Relaxed structures: P-3m1 Hf2N2S(01-11) on P21 Te2O5(001)

3 cells of Hf2N2S(01-11) on 3 of Te2O5(001), with [1-213] along [1-10]; the film is strained by +2.7% and −3.5% in the plane and +0.4% along its normal. The learned potential PET-MAD placed the film on the substrate, for up to three pairs of terminations. DFT then relaxed up to 6 Å on each side of the interface, with the rest of the substrate held and the rest of the film rigid, and the same atoms of each slab alone.

The interface (48 Hf, 48 N, 90 O, 24 S and 36 Te atoms), relaxed in r2SCAN+rVV10:
246
Lattice="4.6808 5.3706 0 -9.3615 5.3706 0 0 0 60.48" pbc="T T F"
O -7.599 6.211 7.438
O -2.918 6.211 7.438
O 1.762 6.211 7.438
Te 0.272 1.297 8.323
Te -4.409 6.667 8.323
Te 0.272 6.667 8.323
O -3.73 2.681 9.551
O 0.951 2.681 9.551
O -3.73 8.052 9.551
O -8.939 5.297 9.705
O -4.258 5.297 9.705
O 0.422 5.297 9.705
O -1.682 1.237 10.522
O -6.363 6.608 10.522
O -1.682 6.608 10.522
O -6.292 3.908 10.559
O -1.611 3.908 10.559
O 3.069 3.908 10.559
Te -2.852 2.623 11.235
Te 1.829 2.623 11.235
Te -2.852 7.994 11.235
Te -5.209 5.284 11.383
Te -0.529 5.284 11.383
Te 4.152 5.284 11.383
O 0.676 1.296 12.079
O -3.947 3.983 12.054
O 0.733 3.983 12.054
O -4.005 6.667 12.079
O 0.676 6.667 12.079
O -3.947 9.354 12.054
O -1.886 2.541 12.895
O -6.567 7.911 12.895
O -1.886 7.911 12.895
O -6.036 5.239 13.076
O -1.356 5.239 13.076
O 3.325 5.239 13.076
Te -7.012 6.62 14.256
Te -2.331 6.62 14.256
Te 2.35 6.62 14.256
O -0.688 1.565 15.092
O -5.369 6.936 15.092
O -0.688 6.936 15.092
O -3.029 2.97 15.189
O 1.652 2.97 15.189
O -3.029 8.341 15.189
Te -4.672 3.286 16.025
Te 0.009 3.286 16.025
Te -4.672 8.656 16.025
O -3.696 4.667 17.205
O 0.985 4.667 17.205
O -3.696 10.037 17.205
O 0.438 2.013 17.388
O -4.242 7.383 17.388
O 0.438 7.383 17.388
O -1.616 3.296 18.189
O -6.311 5.987 18.227
O -1.63 5.987 18.227
O 3.051 5.987 18.227
O -6.297 8.667 18.189
O -1.616 8.667 18.189
Te -7.526 4.66 18.858
Te -2.845 4.66 18.858
Te 1.836 4.66 18.858
Te -0.505 1.944 19.05
Te -5.186 7.314 19.05
Te -0.505 7.314 19.05
O -3.957 3.308 19.719
O 0.724 3.308 19.719
O -8.651 5.987 19.681
O -3.97 5.987 19.681
O 0.71 5.987 19.681
O -3.957 8.679 19.719
O -6.583 4.591 20.52
O -1.902 4.591 20.52
O 2.779 4.591 20.52
O -1.356 1.937 20.703
O -6.036 7.308 20.703
O -1.356 7.308 20.703
Te -2.331 3.318 21.883
Te 2.349 3.318 21.883
Te -2.331 8.689 21.883
O -5.369 3.634 22.719
O -0.688 3.634 22.719
O -5.369 9.004 22.719
O -7.709 5.039 22.816
O -3.029 5.039 22.816
O 1.652 5.039 22.816
Te -4.672 5.354 23.652
Te 0.009 5.354 23.652
Te -4.672 10.725 23.652
O -3.713 6.727 24.828
O 0.992 1.321 24.905
O 0.986 6.683 24.905
O 0.401 4.042 24.994
O -4.276 4.052 24.993
O -4.319 9.416 25.016
O -1.777 5.195 25.849
O -1.563 2.529 25.859
O 2.879 5.128 25.864
O -6.485 5.157 25.899
O -1.538 7.848 25.857
O -6.191 7.793 26.02
Te -2.89 6.649 26.497
Te -5.217 3.905 26.645
Te -7.58 6.627 26.603
Te 1.822 6.625 26.601
Te -0.526 3.932 26.666
Te -5.243 9.305 26.702
O -3.889 2.741 27.325
O 0.808 2.732 27.344
O -4.179 5.409 27.304
O -3.848 8.13 27.282
O -8.851 5.391 27.354
O 0.525 5.383 27.381
O -1.889 1.222 28.172
O -2.117 6.527 28.242
O -5.993 3.772 28.365
O -1.397 3.85 28.357
O -6.802 6.389 28.38
O -5.884 9.232 28.505
Te -7.328 4.771 29.36
Te -2.565 5.008 29.361
Te 2.954 5.273 29.861
O -0.173 0.9 30.352
O -1.301 5.588 30.5
O -6.168 5.053 30.743
N 3.502 4.277 31.597
N -2.652 7.955 31.824
N 0.678 6.192 32.023
S -0.782 3.306 32.548
S -3.819 5.061 32.538
Hf -1.392 6.358 32.479
Hf -4.554 8.111 32.528
Hf -0.14 0.688 32.6
Hf -6.394 4.224 32.704
Hf 1.651 4.496 32.688
S -7.055 7.069 32.688
Hf -3.214 2.416 32.996
N -3.756 9.825 33.42
N -0.555 8.028 33.54
N 2.732 6.078 33.594
N -4.693 7.56 34.547
N -1.607 5.766 34.57
N 1.495 3.972 34.686
Hf -3.555 5.931 35.307
Hf -6.685 7.685 35.328
Hf -0.455 4.146 35.357
S -6.043 4.92 35.405
S 0.228 1.321 35.501
S -2.907 3.061 35.496
Hf -3.834 9.273 35.51
Hf 2.449 5.654 35.619
Hf -0.739 7.457 35.556
N 0.439 5.846 36.298
N -2.69 7.634 36.28
N -5.758 9.388 36.284
N -0.591 3.64 37.4
N -3.711 5.43 37.4
N -6.832 7.22 37.4
Hf 0.566 2.018 38.14
Hf -2.555 3.808 38.14
Hf -5.675 5.599 38.14
S 2.77 6.37 38.239
S -0.35 8.161 38.239
S -3.471 9.951 38.239
Hf 0.295 5.352 38.338
Hf -2.825 7.142 38.338
Hf -5.946 8.932 38.338
N 1.452 3.731 39.079
N -1.668 5.521 39.079
N -4.788 7.311 39.079
N 0.378 1.557 40.194
N -2.742 3.347 40.194
N -5.863 5.137 40.194
Hf -1.586 1.726 40.934
Hf -4.707 3.516 40.934
Hf -7.827 5.306 40.934
S 0.618 6.078 41.033
S -2.502 7.868 41.033
S -5.623 9.658 41.033
Hf 1.264 3.269 41.132
Hf -1.856 5.059 41.132
Hf -4.977 6.849 41.132
N -0.699 3.438 41.873
N -3.82 5.229 41.873
N -6.94 7.019 41.873
N -1.774 1.264 42.988
N -4.894 3.054 42.988
N -8.015 4.844 42.988
Hf 4.063 5.013 43.728
Hf 0.943 6.803 43.728
Hf -2.178 8.594 43.728
S 1.587 3.995 43.827
S -1.534 5.785 43.827
S -4.654 7.575 43.827
Hf -0.888 2.976 43.926
Hf -4.008 4.766 43.926
Hf -7.129 6.557 43.926
N 0.269 1.355 44.667
N -2.851 3.146 44.667
N -5.972 4.936 44.667
N 3.876 4.552 45.782
N 0.755 6.342 45.782
N -2.365 8.132 45.782
Hf 1.911 4.721 46.522
Hf -1.209 6.511 46.522
Hf -4.329 8.301 46.522
S -0.565 3.702 46.621
S -3.685 5.492 46.621
S -6.806 7.282 46.621
Hf 0.081 0.893 46.72
Hf -3.04 2.684 46.72
Hf -6.16 4.474 46.72
N 2.798 6.433 47.461
N -0.322 8.223 47.461
N -3.443 10.014 47.461
N 1.76 4.264 48.572
N -1.36 6.054 48.572
N -4.481 7.845 48.572
Hf -0.202 4.424 49.254
Hf -3.323 6.214 49.254
Hf -6.443 8.004 49.254
S 0.447 1.561 49.372
S -2.674 3.351 49.372
S -5.794 5.141 49.372
Hf 2.642 5.957 49.557
Hf -0.478 7.747 49.557
Hf -3.599 9.537 49.557
N 0.675 6.098 50.294
N -2.446 7.889 50.294
N -5.566 9.679 50.294
N -0.365 3.832 51.229
N -3.486 5.622 51.229
N -6.606 7.412 51.229
Hf 0.783 2.228 51.965
Hf -2.338 4.018 51.965
Hf -5.458 5.808 51.965
Hf 0.503 5.417 52.312
Hf -2.618 7.208 52.312
Hf -5.738 8.998 52.312
S -1.726 1.377 52.388
S -4.846 3.167 52.388
S -7.967 4.957 52.388
N 1.658 3.777 52.988
N -1.462 5.568 52.988
N -4.583 7.358 52.988

The strained slab of P-3m1 Hf2N2S(01-11) alone (48 Hf, 48 N and 24 S atoms), relaxed in r2SCAN+rVV10:
120
Lattice="4.6808 5.3706 0 -9.3615 5.3706 0 0 0 34.56" pbc="T T F"
N 3.675 4.482 6.726
N 0.555 6.272 6.727
N -2.566 8.062 6.727
S -0.742 3.291 7.272
S -3.862 5.082 7.271
S -6.983 6.872 7.271
Hf 1.719 4.641 7.394
Hf -1.401 6.431 7.395
Hf -4.522 8.221 7.395
Hf -0.123 0.666 7.731
Hf -3.244 2.456 7.731
Hf -6.364 4.247 7.731
N 2.586 6.225 8.466
N -0.534 8.015 8.466
N -3.655 9.806 8.466
N 1.521 3.96 9.413
N -1.599 5.75 9.413
N -4.719 7.54 9.413
Hf -0.436 4.116 10.161
Hf -3.557 5.906 10.161
Hf -6.677 7.696 10.161
S 0.209 1.336 10.334
S -2.911 3.126 10.334
S -6.032 4.916 10.334
Hf 2.413 5.643 10.445
Hf -0.708 7.434 10.445
Hf -3.828 9.224 10.445
N 0.451 5.805 11.138
N -2.67 7.595 11.138
N -5.79 9.386 11.138
N -0.589 3.629 12.25
N -3.71 5.419 12.25
N -6.83 7.21 12.25
Hf 0.567 2.008 12.99
Hf -2.553 3.798 12.99
Hf -5.674 5.588 12.99
S 2.771 6.36 13.089
S -0.349 8.15 13.089
S -3.47 9.941 13.089
Hf 0.297 5.342 13.188
Hf -2.824 7.132 13.188
Hf -5.944 8.922 13.188
N 1.454 3.721 13.929
N -1.667 5.511 13.929
N -4.787 7.301 13.929
N 0.379 1.546 15.044
N -2.741 3.337 15.044
N -5.862 5.127 15.044
Hf -1.585 1.715 15.784
Hf -4.705 3.505 15.784
Hf -7.826 5.296 15.784
S 0.62 6.067 15.883
S -2.501 7.858 15.883
S -5.621 9.648 15.883
Hf 1.265 3.259 15.982
Hf -1.855 5.049 15.982
Hf -4.976 6.839 15.982
N -0.698 3.428 16.723
N -3.818 5.218 16.723
N -6.939 7.008 16.723
N -1.772 1.254 17.838
N -4.893 3.044 17.838
N -8.013 4.834 17.838
Hf 4.065 5.003 18.578
Hf 0.944 6.793 18.578
Hf -2.176 8.583 18.578
S 1.588 3.985 18.677
S -1.532 5.775 18.677
S -4.653 7.565 18.677
Hf -0.887 2.966 18.776
Hf -4.007 4.756 18.776
Hf -7.128 6.546 18.776
N 0.271 1.345 19.517
N -2.85 3.135 19.517
N -5.97 4.926 19.517
N 3.877 4.541 20.632
N 0.756 6.332 20.632
N -2.364 8.122 20.632
Hf 1.913 4.71 21.372
Hf -1.208 6.5 21.372
Hf -4.328 8.291 21.372
S -0.563 3.692 21.471
S -3.684 5.482 21.471
S -6.805 7.272 21.471
Hf 0.082 0.883 21.57
Hf -3.038 2.673 21.57
Hf -6.159 4.463 21.57
N 2.8 6.423 22.311
N -0.321 8.213 22.311
N -3.441 10.003 22.311
N 1.762 4.254 23.422
N -1.359 6.044 23.422
N -4.479 7.834 23.422
Hf -0.201 4.414 24.104
Hf -3.321 6.204 24.104
Hf -6.442 7.994 24.104
S 0.448 1.55 24.222
S -2.672 3.341 24.222
S -5.793 5.131 24.222
Hf 2.643 5.946 24.407
Hf -0.477 7.737 24.407
Hf -3.598 9.527 24.407
N 0.676 6.088 25.144
N -2.444 7.878 25.144
N -5.565 9.668 25.144
N -0.364 3.821 26.079
N -3.484 5.612 26.079
N -6.605 7.402 26.079
Hf 0.784 2.218 26.815
Hf -2.337 4.008 26.815
Hf -5.457 5.798 26.815
S -1.725 1.367 27.238
S -4.845 3.157 27.238
S -7.966 4.947 27.238
Hf 0.504 5.407 27.162
Hf -2.616 7.197 27.162
Hf -5.737 8.988 27.162
N 1.66 3.767 27.838
N -1.461 5.557 27.838
N -4.581 7.348 27.838
